Relaxed structures from a DFT study of these cases:
- O in place of one Rh atom in the top plane of the stepped Rh(211) surface
- O in place of one Rh atom 0.7 Å below the stepped Rh(211) surface
- O in place of one Rh atom 2.2 Å below the stepped Rh(211) surface
- O in place of one Rh atom 4.5 Å below the stepped Rh(211) surface

They can include metastable forms, forms that only their symmetry keeps from distorting, and reference structures, such as a clean host or a free molecule. Many lattices were held, and may come from another functional. Learned potentials proposed many of the starting structures, and made any amorphous part.

A slab (1 O and 55 Rh atoms), relaxed in rev-vdW-DF2 with the first 16 atoms held:
56
Lattice="8.5123 0 0 -1.7025 8.3403 0 0 0 23.6" pbc="T T F"
Rh 4.256 1.738 5.5
Rh 5.959 3.823 5.5
Rh -0.851 5.908 5.5
Rh 0.851 7.993 5.5
Rh 6.81 1.39 6.277
Rh 0 3.475 6.277
Rh 1.702 5.56 6.277
Rh 3.405 7.645 6.277
Rh 0.851 1.042 7.054
Rh 2.554 3.128 7.054
Rh 4.256 5.213 7.054
Rh 5.959 7.298 7.054
Rh 3.405 0.695 7.831
Rh 5.107 2.78 7.831
Rh 6.81 4.865 7.831
Rh 0 6.95 7.831
Rh 5.979 0.335 8.58
Rh 7.676 2.411 8.579
Rh 0.866 4.501 8.584
Rh 2.574 6.59 8.582
Rh 1.715 2.071 9.378
Rh 3.418 4.161 9.375
Rh 5.122 6.246 9.377
Rh -1.693 8.331 9.381
Rh 4.266 1.73 10.144
Rh 5.966 3.817 10.138
Rh -0.848 5.9 10.143
Rh 0.858 7.989 10.135
Rh 6.811 1.39 10.915
Rh 0.004 3.468 10.892
Rh 1.691 5.555 10.901
Rh 3.402 7.637 10.892
Rh 0.85 1.048 11.693
Rh 2.557 3.131 11.69
Rh 4.25 5.208 11.691
Rh 5.95 7.291 11.692
Rh 6.799 4.853 12.443
Rh -0.004 6.955 12.434
Rh 3.41 0.712 12.469
Rh 5.111 2.77 12.482
Rh 5.991 0.336 13.227
Rh 0.855 4.501 13.203
Rh 2.566 6.598 13.204
Rh 7.667 2.396 13.26
Rh -1.691 8.327 13.99
Rh 1.702 2.077 14.051
Rh 3.428 4.159 14.059
Rh 5.112 6.272 14.056
Rh 5.978 3.855 14.71
Rh -0.866 5.905 14.726
Rh 0.808 7.973 14.708
Rh 4.249 1.775 14.796
Rh 0.004 3.546 15.436
Rh 1.65 5.586 15.446
Rh 3.346 7.552 15.487
O 4.917 0.872 16.332

A slab (1 O and 55 Rh atoms), relaxed in rev-vdW-DF2 with the first 16 atoms held:
56
Lattice="8.5123 0 0 -1.7025 8.3403 0 0 0 23.6" pbc="T T F"
Rh 4.256 1.738 5.5
Rh 5.959 3.823 5.5
Rh -0.851 5.908 5.5
Rh 0.851 7.993 5.5
Rh 6.81 1.39 6.277
Rh 0 3.475 6.277
Rh 1.702 5.56 6.277
Rh 3.405 7.645 6.277
Rh 0.851 1.042 7.054
Rh 2.554 3.128 7.054
Rh 4.256 5.213 7.054
Rh 5.959 7.298 7.054
Rh 3.405 0.695 7.831
Rh 5.107 2.78 7.831
Rh 6.81 4.865 7.831
Rh 0 6.95 7.831
Rh 5.981 0.337 8.585
Rh 7.676 2.413 8.585
Rh 0.869 4.498 8.582
Rh 2.577 6.589 8.582
Rh 1.715 2.07 9.377
Rh 3.418 4.16 9.372
Rh 5.124 6.246 9.377
Rh -1.697 8.336 9.384
Rh 4.265 1.728 10.147
Rh 5.97 3.816 10.147
Rh -0.843 5.911 10.121
Rh 0.85 7.984 10.121
Rh 6.815 1.386 10.931
Rh 0.002 3.476 10.892
Rh 1.693 5.568 10.906
Rh 3.405 7.643 10.892
Rh 0.852 1.047 11.702
Rh 2.554 3.13 11.683
Rh 4.254 5.212 11.683
Rh 5.954 7.297 11.702
Rh -0.006 6.956 12.436
Rh 3.415 0.712 12.459
Rh 5.11 2.778 12.457
Rh 6.795 4.852 12.459
Rh 0.85 4.496 13.194
Rh 2.575 6.608 13.194
Rh 5.978 0.346 13.268
Rh 7.666 2.414 13.268
Rh 1.728 2.072 14.048
Rh 3.393 4.18 14.003
Rh 5.125 6.233 14.048
Rh -1.682 8.323 14.007
Rh -0.865 5.902 14.716
Rh 0.854 8.007 14.717
Rh 4.244 1.703 14.826
Rh 5.99 3.841 14.826
Rh 1.652 5.602 15.428
Rh 0.103 3.564 15.461
Rh 3.339 7.527 15.461
O 5.318 2.608 16.089

A slab (1 O and 55 Rh atoms), relaxed in rev-vdW-DF2 with the first 16 atoms held:
56
Lattice="8.5123 0 0 -1.7025 8.3403 0 0 0 23.6" pbc="T T F"
Rh 4.256 1.738 5.5
Rh 5.959 3.823 5.5
Rh -0.851 5.908 5.5
Rh 0.851 7.993 5.5
Rh 6.81 1.39 6.277
Rh 0 3.475 6.277
Rh 1.702 5.56 6.277
Rh 3.405 7.645 6.277
Rh 0.851 1.042 7.054
Rh 2.554 3.128 7.054
Rh 4.256 5.213 7.054
Rh 5.959 7.298 7.054
Rh 3.405 0.695 7.831
Rh 5.107 2.78 7.831
Rh 6.81 4.865 7.831
Rh 0 6.95 7.831
Rh 5.98 0.335 8.58
Rh 7.678 2.414 8.58
Rh 0.867 4.502 8.585
Rh 2.572 6.59 8.585
Rh 1.714 2.076 9.374
Rh 3.416 4.161 9.377
Rh 5.119 6.245 9.374
Rh -1.695 8.334 9.378
Rh 4.261 1.729 10.141
Rh 5.968 3.819 10.141
Rh -0.845 5.904 10.135
Rh 0.856 7.987 10.135
Rh 6.816 1.385 10.914
Rh 0.004 3.475 10.896
Rh 1.695 5.566 10.914
Rh 3.406 7.641 10.896
Rh 0.853 1.048 11.682
Rh 2.56 3.134 11.698
Rh 4.251 5.205 11.698
Rh 5.954 7.295 11.682
Rh 5.126 2.765 12.437
Rh -0.008 6.957 12.44
Rh 3.411 0.719 12.461
Rh 6.788 4.854 12.461
Rh 0.859 4.502 13.203
Rh 2.571 6.598 13.203
Rh 5.99 0.351 13.255
Rh 7.664 2.401 13.255
Rh 1.67 2.058 14.028
Rh 5.127 6.292 14.028
Rh -1.682 8.323 14.001
Rh 3.402 4.172 14.114
Rh -0.869 5.921 14.726
Rh 0.835 8.008 14.726
Rh 4.253 1.668 14.799
Rh 6.026 3.839 14.799
Rh 0.038 3.568 15.441
Rh 1.626 5.622 15.448
Rh 3.322 7.59 15.441
O 4.373 3.38 15.73

A slab (1 O and 55 Rh atoms), relaxed in rev-vdW-DF2 with the first 16 atoms held:
56
Lattice="8.5123 0 0 -1.7025 8.3403 0 0 0 23.6" pbc="T T F"
Rh 4.256 1.738 5.5
Rh 5.959 3.823 5.5
Rh -0.851 5.908 5.5
Rh 0.851 7.993 5.5
Rh 6.81 1.39 6.277
Rh 0 3.475 6.277
Rh 1.702 5.56 6.277
Rh 3.405 7.645 6.277
Rh 0.851 1.042 7.054
Rh 2.554 3.128 7.054
Rh 4.256 5.213 7.054
Rh 5.959 7.298 7.054
Rh 3.405 0.695 7.831
Rh 5.107 2.78 7.831
Rh 6.81 4.865 7.831
Rh 0 6.95 7.831
Rh 5.975 0.336 8.579
Rh 7.681 2.418 8.572
Rh 0.869 4.505 8.582
Rh 2.573 6.586 8.573
Rh 1.714 2.076 9.38
Rh 3.415 4.161 9.372
Rh 5.115 6.25 9.375
Rh -1.692 8.338 9.372
Rh 4.261 1.734 10.149
Rh 5.968 3.819 10.133
Rh -0.853 5.906 10.147
Rh 0.853 7.982 10.133
Rh 6.814 1.393 10.891
Rh 0.007 3.472 10.899
Rh 1.703 5.558 10.902
Rh 3.408 7.643 10.893
Rh 0.857 1.049 11.708
Rh 2.561 3.124 11.713
Rh 4.266 5.206 11.682
Rh 5.962 7.3 11.684
Rh 6.8 4.877 12.444
Rh 3.429 0.694 12.457
Rh 5.092 2.766 12.482
Rh -0.005 6.98 12.465
Rh 5.943 0.369 13.195
Rh 7.671 2.426 13.213
Rh 0.861 4.504 13.217
Rh 2.574 6.604 13.203
Rh 3.433 4.197 14.008
Rh 6.769 8.32 14.03
Rh 1.714 2.114 14.083
Rh 5.117 6.246 14.062
Rh 5.952 3.826 14.699
Rh -0.85 5.916 14.746
Rh 0.892 7.952 14.804
Rh 6.683 1.412 15.401
Rh 1.678 5.577 15.44
Rh 3.478 7.699 15.417
Rh -0.077 3.524 15.466
O 2.486 1.294 15.623

A slab (1 O and 55 Rh atoms), relaxed in rev-vdW-DF2 with the first 16 atoms held:
56
Lattice="8.5123 0 0 -1.7025 8.3403 0 0 0 23.6" pbc="T T F"
Rh 4.256 1.738 5.5
Rh 5.959 3.823 5.5
Rh -0.851 5.908 5.5
Rh 0.851 7.993 5.5
Rh 6.81 1.39 6.277
Rh 0 3.475 6.277
Rh 1.702 5.56 6.277
Rh 3.405 7.645 6.277
Rh 0.851 1.042 7.054
Rh 2.554 3.128 7.054
Rh 4.256 5.213 7.054
Rh 5.959 7.298 7.054
Rh 3.405 0.695 7.831
Rh 5.107 2.78 7.831
Rh 6.81 4.865 7.831
Rh 0 6.95 7.831
Rh 5.972 0.334 8.58
Rh 7.681 2.416 8.569
Rh 0.871 4.505 8.58
Rh 2.573 6.586 8.571
Rh 1.717 2.073 9.378
Rh 3.419 4.158 9.376
Rh 5.115 6.247 9.376
Rh -1.692 8.331 9.375
Rh 5.966 3.818 10.137
Rh -0.854 5.909 10.147
Rh 0.86 7.984 10.137
Rh 4.262 1.734 10.152
Rh 6.818 1.391 10.883
Rh 0 3.468 10.884
Rh 1.698 5.559 10.896
Rh 3.41 7.649 10.889
Rh 0.857 1.038 11.69
Rh 2.552 3.127 11.701
Rh 4.265 5.204 11.687
Rh 5.957 7.301 11.698
Rh 6.799 4.873 12.437
Rh 3.42 0.7 12.503
Rh 5.093 2.762 12.487
Rh -0.001 6.972 12.469
Rh 5.939 0.361 13.191
Rh 7.672 2.421 13.201
Rh 0.866 4.519 13.218
Rh 2.588 6.588 13.179
Rh 1.7 2.083 14.006
Rh 3.421 4.173 14.009
Rh 5.101 6.252 14.065
Rh -1.694 8.333 14.068
Rh 5.974 3.808 14.709
Rh -0.888 5.882 14.724
Rh 0.818 8.033 14.762
Rh 6.735 1.392 15.403
Rh -0.023 3.504 15.445
Rh 1.674 5.534 15.488
Rh 3.486 7.765 15.455
O 1.806 7.318 16.347

A slab (1 O and 55 Rh atoms), relaxed in rev-vdW-DF2 with the first 16 atoms held:
56
Lattice="8.5123 0 0 -1.7025 8.3403 0 0 0 23.6" pbc="T T F"
Rh 4.256 1.738 5.5
Rh 5.959 3.823 5.5
Rh -0.851 5.908 5.5
Rh 0.851 7.993 5.5
Rh 6.81 1.39 6.277
Rh 0 3.475 6.277
Rh 1.702 5.56 6.277
Rh 3.405 7.645 6.277
Rh 0.851 1.042 7.054
Rh 2.554 3.128 7.054
Rh 4.256 5.213 7.054
Rh 5.959 7.298 7.054
Rh 3.405 0.695 7.831
Rh 5.107 2.78 7.831
Rh 6.81 4.865 7.831
Rh 0 6.95 7.831
Rh 5.979 0.33 8.582
Rh 7.675 2.413 8.581
Rh 0.863 4.505 8.581
Rh 2.572 6.59 8.575
Rh 1.714 2.074 9.378
Rh 3.416 4.159 9.373
Rh 5.121 6.251 9.378
Rh -1.696 8.331 9.378
Rh 5.966 3.812 10.14
Rh -0.843 5.898 10.138
Rh 0.858 7.989 10.144
Rh 4.272 1.722 10.15
Rh 6.814 1.378 10.925
Rh 0 3.473 10.904
Rh 1.7 5.552 10.888
Rh 3.411 7.641 10.899
Rh 0.835 1.047 11.692
Rh 2.558 3.129 11.697
Rh 4.26 5.22 11.678
Rh 5.959 7.312 11.694
Rh 6.805 4.867 12.434
Rh -0.007 6.959 12.447
Rh 3.398 0.718 12.463
Rh 5.11 2.754 12.453
Rh 7.633 2.389 13.198
Rh 0.868 4.515 13.209
Rh 2.522 6.593 13.165
O 3.986 7.745 13.9
Rh 0.023 0.027 14.048
Rh 1.701 2.1 14.064
Rh 3.406 4.155 14.069
Rh 5.205 6.232 14.054
Rh 4.26 1.79 14.706
Rh 5.969 3.819 14.708
Rh -0.837 5.902 14.727
Rh 0.816 8.024 14.74
Rh 6.788 1.408 15.384
Rh -0.045 3.488 15.435
Rh 1.653 5.572 15.46
Rh 3.253 7.816 15.648

A slab (1 O and 55 Rh atoms), relaxed in rev-vdW-DF2 with the first 16 atoms held:
56
Lattice="8.5123 0 0 -1.7025 8.3403 0 0 0 23.6" pbc="T T F"
Rh 4.256 1.738 5.5
Rh 5.959 3.823 5.5
Rh -0.851 5.908 5.5
Rh 0.851 7.993 5.5
Rh 6.81 1.39 6.277
Rh 0 3.475 6.277
Rh 1.702 5.56 6.277
Rh 3.405 7.645 6.277
Rh 0.851 1.042 7.054
Rh 2.554 3.128 7.054
Rh 4.256 5.213 7.054
Rh 5.959 7.298 7.054
Rh 3.405 0.695 7.831
Rh 5.107 2.78 7.831
Rh 6.81 4.865 7.831
Rh 0 6.95 7.831
Rh 5.98 0.33 8.569
Rh 7.678 2.415 8.592
Rh 0.876 4.497 8.563
Rh 2.574 6.59 8.592
Rh 1.713 2.073 9.38
Rh 3.419 4.163 9.38
Rh 5.123 6.245 9.375
Rh -1.689 8.327 9.375
Rh 4.258 1.736 10.15
Rh 5.969 3.818 10.137
Rh -0.849 5.906 10.147
Rh 0.858 7.983 10.137
Rh 6.834 1.451 10.924
Rh 0.018 3.481 10.894
Rh 1.7 5.541 10.894
Rh 3.35 7.609 10.924
Rh 0.863 1.045 11.71
Rh 2.558 3.124 11.708
Rh 4.256 5.201 11.71
Rh 5.996 7.268 11.773
O 6.216 0.138 12.293
Rh 6.812 4.863 12.443
Rh 0.003 6.949 12.443
Rh 3.39 0.705 12.469
Rh 5.094 2.793 12.469
Rh 7.698 2.449 13.23
Rh 0.878 4.496 13.227
Rh 2.545 6.563 13.23
Rh 1.732 2.071 14.084
Rh 3.424 4.144 14.084
Rh 5.122 6.219 14.107
Rh -1.663 8.333 14.107
Rh 4.327 1.68 14.671
Rh 5.97 3.806 14.738
Rh -0.841 5.9 14.738
Rh 0.87 7.985 14.738
Rh 6.789 1.356 15.329
Rh 3.434 7.673 15.329
Rh -0.03 3.484 15.465
Rh 1.688 5.588 15.465

A slab (1 O and 55 Rh atoms), relaxed in rev-vdW-DF2 with the first 16 atoms held:
56
Lattice="8.5123 0 0 -1.7025 8.3403 0 0 0 23.6" pbc="T T F"
Rh 4.256 1.738 5.5
Rh 5.959 3.823 5.5
Rh -0.851 5.908 5.5
Rh 0.851 7.993 5.5
Rh 6.81 1.39 6.277
Rh 0 3.475 6.277
Rh 1.702 5.56 6.277
Rh 3.405 7.645 6.277
Rh 0.851 1.042 7.054
Rh 2.554 3.128 7.054
Rh 4.256 5.213 7.054
Rh 5.959 7.298 7.054
Rh 3.405 0.695 7.831
Rh 5.107 2.78 7.831
Rh 6.81 4.865 7.831
Rh 0 6.95 7.831
Rh 5.98 0.33 8.585
Rh 7.674 2.41 8.579
Rh 0.864 4.507 8.57
Rh 2.578 6.595 8.579
Rh 1.716 2.073 9.377
Rh 3.42 4.159 9.377
Rh 5.12 6.256 9.384
Rh -1.701 8.328 9.384
Rh 4.276 1.721 10.149
Rh 5.968 3.816 10.137
Rh -0.847 5.904 10.142
Rh 0.86 7.985 10.137
Rh 6.817 1.385 10.931
Rh 0.013 3.477 10.88
Rh 1.703 5.547 10.88
Rh 3.412 7.639 10.931
Rh 0.847 1.042 11.688
Rh 2.562 3.121 11.697
Rh 4.256 5.217 11.688
Rh 5.925 7.325 11.729
Rh 6.8 4.875 12.421
Rh -0.012 6.958 12.421
Rh 3.433 0.693 12.46
Rh 5.115 2.753 12.46
Rh 7.662 2.427 13.187
Rh 0.866 4.505 13.203
Rh 2.559 6.603 13.187
Rh 8.491 0.007 14.029
Rh 5.097 6.275 14.029
Rh 1.719 2.072 14.069
Rh 3.421 4.157 14.069
Rh 4.255 1.739 14.714
Rh 5.971 3.881 14.686
Rh -0.848 5.905 14.715
Rh 0.797 7.969 14.686
Rh 6.872 1.412 15.382
Rh -0.034 3.49 15.432
Rh 1.681 5.591 15.432
Rh 3.397 7.58 15.381
O 5.206 0.962 16.291

A slab (1 O and 55 Rh atoms), relaxed in rev-vdW-DF2 with the first 16 atoms held:
56
Lattice="8.5123 0 0 -1.7025 8.3403 0 0 0 23.6" pbc="T T F"
Rh 4.256 1.738 5.5
Rh 5.959 3.823 5.5
Rh -0.851 5.908 5.5
Rh 0.851 7.993 5.5
Rh 6.81 1.39 6.277
Rh 0 3.475 6.277
Rh 1.702 5.56 6.277
Rh 3.405 7.645 6.277
Rh 0.851 1.042 7.054
Rh 2.554 3.128 7.054
Rh 4.256 5.213 7.054
Rh 5.959 7.298 7.054
Rh 3.405 0.695 7.831
Rh 5.107 2.78 7.831
Rh 6.81 4.865 7.831
Rh 0 6.95 7.831
Rh 5.997 0.345 8.609
Rh 7.671 2.395 8.609
Rh 0.869 4.501 8.571
Rh 2.574 6.589 8.571
Rh 8.497 0.012 9.393
Rh 1.701 2.07 9.376
Rh 3.417 4.16 9.377
Rh 5.121 6.26 9.376
Rh 4.268 1.72 10.119
Rh 5.978 3.814 10.119
Rh -0.845 5.909 10.128
Rh 0.851 7.987 10.128
Rh 0.025 3.497 10.878
Rh 1.706 5.557 10.9
Rh 3.389 7.617 10.878
Rh 0.856 1.036 11.679
Rh 2.552 3.125 11.695
Rh 4.259 5.215 11.695
Rh 5.965 7.295 11.679
O 6.575 1.582 11.845
Rh 3.392 0.692 12.433
Rh 5.075 2.806 12.402
Rh 6.81 4.879 12.433
Rh -0.005 6.954 12.442
Rh 5.953 0.275 13.211
Rh 7.731 2.453 13.211
Rh 0.881 4.507 13.22
Rh 2.57 6.576 13.22
Rh 3.436 4.145 14.049
Rh -1.684 8.325 14.043
Rh 1.723 2.072 14.064
Rh 5.124 6.238 14.064
Rh 4.259 1.738 14.739
Rh 5.958 3.82 14.739
Rh -0.843 5.898 14.727
Rh 0.863 7.986 14.727
Rh -0.048 3.491 15.449
Rh 3.38 7.689 15.449
Rh 6.776 1.418 15.454
Rh 1.661 5.594 15.456

A slab (1 O and 55 Rh atoms), relaxed in rev-vdW-DF2 with the first 16 atoms held:
56
Lattice="8.5123 0 0 -1.7025 8.3403 0 0 0 23.6" pbc="T T F"
Rh 4.256 1.738 5.5
Rh 5.959 3.823 5.5
Rh -0.851 5.908 5.5
Rh 0.851 7.993 5.5
Rh 6.81 1.39 6.277
Rh 0 3.475 6.277
Rh 1.702 5.56 6.277
Rh 3.405 7.645 6.277
Rh 0.851 1.042 7.054
Rh 2.554 3.128 7.054
Rh 4.256 5.213 7.054
Rh 5.959 7.298 7.054
Rh 3.405 0.695 7.831
Rh 5.107 2.78 7.831
Rh 6.81 4.865 7.831
Rh 0 6.95 7.831
Rh 5.977 0.333 8.582
Rh 7.709 2.401 8.554
Rh 0.885 4.519 8.571
Rh 2.584 6.594 8.585
Rh 1.731 2.061 9.382
Rh 3.42 4.169 9.382
Rh 5.123 6.253 9.394
Rh -1.696 8.316 9.39
Rh 4.268 1.715 10.146
Rh -0.836 5.924 10.142
Rh 0.875 7.981 10.144
Rh 5.924 3.817 10.165
O 7.102 2.216 10.452
Rh 0.06 3.487 10.944
Rh 1.712 5.56 10.911
Rh 3.44 7.675 10.9
Rh 0.861 1.032 11.711
Rh 2.57 3.138 11.703
Rh 4.265 5.229 11.703
Rh 5.951 7.331 11.694
Rh 3.421 0.706 12.442
Rh -0.005 6.965 12.445
Rh 5.097 2.785 12.475
Rh 6.799 4.878 12.469
Rh 5.988 0.379 13.177
Rh 7.657 2.42 13.234
Rh 0.879 4.52 13.218
Rh 2.58 6.605 13.207
Rh 0.011 0.003 14.046
Rh 1.727 2.081 14.061
Rh 3.425 4.175 14.066
Rh 5.126 6.262 14.061
Rh 4.264 1.744 14.746
Rh -0.836 5.92 14.736
Rh 0.863 7.996 14.732
Rh 5.963 3.834 14.757
Rh 6.776 1.429 15.449
Rh -0.021 3.519 15.441
Rh 3.38 7.681 15.431
Rh 1.688 5.594 15.455
